Relaxed surfaces of MgMnTeO6 (P312)

Miller indices refer to the conventional cell with roughly a = 5.0 Å, c = 4.6 Å. A slab's termination, or an adsorbate's site, needn't be the most stable one. Unless it was free, the lattice is the bulk crystal's, which may come from another functional.

A (0001) slab (4 Mg, 4 Mn, 24 O and 4 Te atoms), relaxed in r2SCAN:
36
Lattice="4.9652 0 0 0 8.5977 0 0 0 23.3876" pbc="T T F"
O 3.443 2.66 8.297
O 0.596 4.301 8.316
O 3.39 5.947 8.312
O 0.912 1.628 8.354
O 0.973 7.035 8.371
O 3.119 8.525 8.354
Mg 2.485 4.286 8.769
Te 2.492 1.368 9.375
Mn 0.009 2.829 9.359
Te 4.96 5.802 9.396
Mn 2.477 7.197 9.39
O 1.67 2.888 10.347
O 4.086 4.312 10.317
O 4.111 1.522 10.433
O 1.66 5.691 10.386
O 4.09 7.094 10.486
O 1.768 8.582 10.507
Mg 4.951 0.009 11.588
Mg 2.497 4.308 11.8
O 3.359 2.795 12.901
O 0.715 4.283 12.881
O 0.823 1.392 13.001
O 3.337 5.821 12.955
O 0.812 7.187 13.041
O 3.362 0.013 13.071
Te 2.488 1.503 13.992
Mn 0.006 2.898 13.998
Te 4.956 5.667 14.013
Mn 2.474 7.127 14.028
Mg 4.963 8.585 14.618
O 1.51 2.737 15.017
O 4.329 4.226 15.033
O 1.571 5.927 15.034
O 1.886 0.002 15.072
O 4.058 1.648 15.076
O 4.005 6.959 15.09

A (0001) slab with H added as an adsorbate (1 H, 4 Mg, 4 Mn, 24 O and 4 Te atoms, net moment 1 μB), relaxed in r2SCAN with the first 19 atoms held:
37
Lattice="4.9652 0 0 0 8.5977 0 0 0 23.3876" pbc="T T F"
O 3.443 2.66 7.047
O 0.912 1.628 7.104
O 0.596 4.301 7.066
O 3.39 5.947 7.062
O 0.973 7.035 7.121
O 3.119 8.525 7.104
Mg 2.485 4.286 7.519
Te 2.492 1.368 8.125
Mn 0.009 2.829 8.109
Te 4.96 5.802 8.146
Mn 2.477 7.197 8.14
O 1.67 2.888 9.097
O 4.086 4.312 9.067
O 1.66 5.691 9.136
O 4.111 1.522 9.183
O 4.09 7.094 9.236
O 1.768 8.582 9.257
Mg 4.951 0.009 10.338
Mg 2.497 4.308 10.55
O 0.864 1.394 11.744
O 3.383 2.819 11.658
O 0.732 4.273 11.666
O 3.327 5.761 11.73
O 3.46 0.109 11.775
O 0.802 7.097 11.879
Te 2.529 1.49 12.726
Mn 0.019 2.861 12.741
Te 4.916 5.613 12.796
Mn 2.518 7.118 12.786
Mg 0.021 8.563 13.337
O 1.908 0.016 13.814
O 4.091 1.63 13.834
O 1.547 2.752 13.753
O 4.264 4.16 13.787
O 4.074 6.925 13.894
O 1.49 5.675 14.002
H 1.834 4.774 14.168

A (0001) slab with H added as an adsorbate (1 H, 4 Mg, 4 Mn, 24 O and 4 Te atoms, net moment 1 μB), relaxed in r2SCAN with the first 19 atoms held:
37
Lattice="4.9652 0 0 0 8.5977 0 0 0 23.3876" pbc="T T F"
O 3.443 2.66 7.047
O 0.912 1.628 7.104
O 0.596 4.301 7.066
O 3.39 5.947 7.062
O 0.973 7.035 7.121
O 3.119 8.525 7.104
Mg 2.485 4.286 7.519
Te 2.492 1.368 8.125
Mn 0.009 2.829 8.109
Te 4.96 5.802 8.146
Mn 2.477 7.197 8.14
O 1.67 2.888 9.097
O 4.086 4.312 9.067
O 1.66 5.691 9.136
O 4.111 1.522 9.183
O 4.09 7.094 9.236
O 1.768 8.582 9.257
Mg 4.951 0.009 10.338
Mg 2.497 4.308 10.55
O 3.308 2.81 11.645
O 0.882 1.256 11.699
O 0.69 4.369 11.66
O 3.342 5.776 11.808
O 0.843 7.181 11.807
O 3.372 8.59 11.839
Te 2.463 1.495 12.743
Mn 4.932 2.874 12.658
Te 0.02 5.726 12.796
Mn 2.491 7.15 12.831
Mg 0.004 0.046 13.302
O 1.472 2.728 13.738
O 4.012 1.647 13.83
O 1.872 8.595 13.848
O 1.574 5.945 13.856
O 4.035 7.035 13.862
O 4.29 4.414 14.05
H 4.889 4.354 14.811

A (0001) slab (4 Mg, 4 Mn, 24 O and 4 Te atoms), relaxed in HSE06+D4 with the first 19 atoms held:
36
Lattice="4.9652 0 0 0 8.5977 0 0 0 23.3876" pbc="T T F"
O 3.443 2.66 7.047
O 0.912 1.628 7.104
O 0.596 4.301 7.066
O 3.39 5.947 7.062
O 0.973 7.035 7.121
O 3.119 8.525 7.104
Mg 2.485 4.286 7.519
Te 2.492 1.368 8.125
Mn 0.009 2.829 8.109
Te 4.96 5.802 8.146
Mn 2.477 7.197 8.14
O 1.67 2.888 9.097
O 4.086 4.312 9.067
O 1.66 5.691 9.136
O 4.111 1.522 9.183
O 4.09 7.094 9.236
O 1.768 8.582 9.257
Mg 4.951 0.009 10.338
Mg 2.497 4.308 10.55
O 3.359 2.792 11.622
O 0.712 4.29 11.604
O 0.83 1.396 11.713
O 3.342 5.822 11.678
O 3.358 0.015 11.786
O 0.811 7.179 11.759
Te 2.488 1.499 12.689
Mn 0.007 2.898 12.701
Te 4.957 5.671 12.718
Mn 2.473 7.128 12.728
Mg 4.963 8.585 13.358
O 1.508 2.723 13.705
O 4.343 4.228 13.727
O 1.565 5.939 13.728
O 1.89 0.003 13.758
O 4.053 1.65 13.763
O 4.001 6.957 13.781

A (0001) slab with H added as an adsorbate (1 H, 4 Mg, 4 Mn, 24 O and 4 Te atoms, net moment 1 μB), relaxed in HSE06+D4 with the first 19 atoms held:
37
Lattice="4.9652 0 0 0 8.5977 0 0 0 23.3876" pbc="T T F"
O 3.443 2.66 7.047
O 0.912 1.628 7.104
O 0.596 4.301 7.066
O 3.39 5.947 7.062
O 0.973 7.035 7.121
O 3.119 8.525 7.104
Mg 2.485 4.286 7.519
Te 2.492 1.368 8.125
Mn 0.009 2.829 8.109
Te 4.96 5.802 8.146
Mn 2.477 7.197 8.14
O 1.67 2.888 9.097
O 4.086 4.312 9.067
O 1.66 5.691 9.136
O 4.111 1.522 9.183
O 4.09 7.094 9.236
O 1.768 8.582 9.257
Mg 4.951 0.009 10.338
Mg 2.497 4.308 10.55
O 3.382 2.809 11.634
O 0.727 4.276 11.641
O 0.872 1.396 11.718
O 3.331 5.762 11.706
O 3.458 0.114 11.753
O 0.802 7.088 11.857
Te 2.529 1.489 12.69
Mn 0.019 2.86 12.699
Te 4.913 5.614 12.756
Mn 2.517 7.116 12.751
Mg 0.019 8.563 13.305
O 1.545 2.748 13.699
O 4.27 4.16 13.733
O 1.907 0.021 13.763
O 4.09 1.634 13.782
O 4.074 6.921 13.844
O 1.481 5.668 13.947
H 1.821 4.772 14.127

A (0001) slab (6 Mg, 6 Mn, 36 O and 6 Te atoms), relaxed in r2SCAN+U:
54
Lattice="4.9704 0 0 0 8.609 0 0 0 27.9245" pbc="T T F"
O 3.071 0.004 8.323
O 0.908 1.651 8.32
O 0.96 6.965 8.308
O 3.456 2.733 8.373
O 0.636 4.235 8.364
O 3.402 5.94 8.361
Mg 4.966 8.596 8.746
Te 2.476 1.508 9.402
Mn 4.961 2.902 9.406
Te 0.007 5.673 9.384
Mn 2.491 7.138 9.377
O 1.603 0.018 10.331
O 4.146 1.381 10.385
O 4.165 7.203 10.351
O 1.612 2.803 10.497
O 4.231 4.293 10.502
O 1.621 5.826 10.453
Mg 2.477 4.315 11.66
Mg 0.003 8.604 11.775
O 0.868 1.535 12.93
O 3.389 2.771 12.909
O 0.727 4.287 12.93
O 3.363 5.859 12.907
O 0.899 7.084 12.927
O 3.18 8.595 12.907
Te 2.485 1.442 13.962
Mn 0 2.872 13.962
Te 0 5.733 13.962
Mn 2.485 7.173 13.962
O 4.102 1.535 14.995
O 1.582 2.771 15.016
O 4.244 4.287 14.995
O 1.607 5.859 15.017
O 4.072 7.084 14.998
O 1.79 8.595 15.017
Mg 4.967 8.604 16.149
Mg 2.494 4.315 16.265
O 3.359 2.803 17.428
O 0.74 4.293 17.422
O 0.825 1.381 17.54
O 3.349 5.826 17.471
O 3.367 0.018 17.593
O 0.806 7.203 17.574
Te 2.494 1.508 18.522
Mn 0.009 2.902 18.519
Te 4.964 5.673 18.541
Mn 2.48 7.138 18.547
Mg 0.004 8.596 19.178
O 1.899 0.004 19.601
O 4.063 1.651 19.605
O 1.514 2.733 19.551
O 4.335 4.235 19.561
O 1.568 5.94 19.563
O 4.01 6.965 19.616

A (10-11) slab (4 Mg, 4 Mn, 24 O and 4 Te atoms), relaxed in r2SCAN+U with the first 16 atoms held:
36
Lattice="4.9704 0 0 2.4852 6.2525 0 0 0 26.02" pbc="T T F"
O 1.77 2.39 10.622
Mn 2.485 0.657 10.934
O 5.842 5.238 11.181
Mg 4.97 3.289 11.454
O 4.072 1.351 11.717
Te 2.485 5.921 11.975
O 3.201 4.167 12.309
O 1.614 0.497 12.616
O 5.868 3.128 13.404
O 6.74 5.679 13.744
Mn 2.485 3.946 14.056
O 3.357 2.275 14.303
Mg 2.485 0.326 14.576
O 4.072 4.64 14.839
Te 4.97 2.958 15.097
O 0.716 1.204 15.431
O 3.433 2.74 7.204
O 4.175 5.271 7.537
Mn 4.807 3.755 7.922
O 0.822 1.917 8.019
Mg 2.583 6.215 8.44
O 6.546 4.325 8.505
Te 2.41 2.589 8.782
O 3.181 0.845 9.202
O 4.031 3.437 9.55
O 3.394 6.071 10.306
O 1.604 3.789 15.743
O 3.408 0.174 16.47
O 4.261 2.734 16.884
Mn 4.991 1.012 17.228
Mg 2.379 3.61 17.591
O 3.338 5.542 17.578
O 1.594 1.633 18.05
Te 5.08 6.152 18.149
O 5.737 4.5 18.61
O 4.055 0.936 18.84

A (2-1-13) slab (8 Mg, 8 Mn, 48 O and 8 Te atoms, net moment 1.4 μB), relaxed in r2SCAN+U with the first 27 atoms held:
72
Lattice="8.609 0 0 -4.3045 8.7265 0 0 0 24.5247" pbc="T T F"
Te 2.87 3.068 10.389
Mn 5.739 3.068 10.389
O 1.525 1.759 10.812
O 7.069 1.782 10.826
O 4.32 1.915 10.907
Mg 0 8.493 11.034
O 0.015 6.345 11.162
O 2.764 6.478 11.243
O -2.78 6.5 11.256
Te -1.435 5.192 11.68
Mn 1.435 5.192 11.68
O 2.764 3.905 12.118
O 5.829 3.883 12.104
O 0.015 4.039 12.199
Mg 0 1.89 12.326
O 4.32 8.468 12.453
O -1.54 8.601 12.534
O 1.525 8.624 12.548
Mn -2.87 7.315 12.972
Te 2.87 7.315 12.972
O -1.54 6.029 13.409
O 1.525 6.006 13.395
O 4.32 6.162 13.49
Mg 4.305 4.013 13.617
O 4.32 1.865 13.745
O 1.525 2.021 13.839
O 7.069 1.998 13.826
O -0.121 8.283 7.003
O 6.872 0.152 7.349
O 1.619 0.072 7.408
Mn 1.524 7.277 7.695
Te -1.53 7.325 7.894
O -0.092 6.021 8.002
O -2.856 6.118 8.122
Mg 4.375 1.149 8.187
O 2.778 6.233 8.217
O 0.025 2.074 8.526
O 2.755 2.217 8.641
O 5.9 2.339 8.64
Mg -0.017 4.148 8.76
Mn 1.424 0.904 9.061
Te 7.149 0.89 9.066
O -1.403 8.392 9.489
O 1.289 8.568 9.484
Mg 4.224 6.317 9.622
O 4.31 8.488 9.584
O 4.311 4.193 9.819
O 1.543 4.373 9.944
O -1.564 4.359 9.952
Te 2.877 0.723 14.287
Mn 5.741 0.729 14.283
O -2.758 8.089 14.673
O 2.748 8.137 14.689
O 0.013 8.287 14.805
O -0.011 3.988 15.108
O 2.841 4.102 15.088
O 5.755 4.158 15.123
Mg 0.029 6.16 15.064
Mn 1.459 2.814 15.623
Te 7.151 2.833 15.622
Mg 4.301 8.333 15.891
O 5.906 1.447 15.969
O 2.656 1.462 16.013
O 0.008 1.669 16.165
O -1.583 6.226 16.402
O 4.3 6.361 16.379
O 1.542 6.313 16.538
Te 2.837 5.045 16.738
Mn 5.767 5.105 16.709
O 1.654 3.638 17.262
O -1.756 3.734 17.279
O 4.283 4.312 17.687
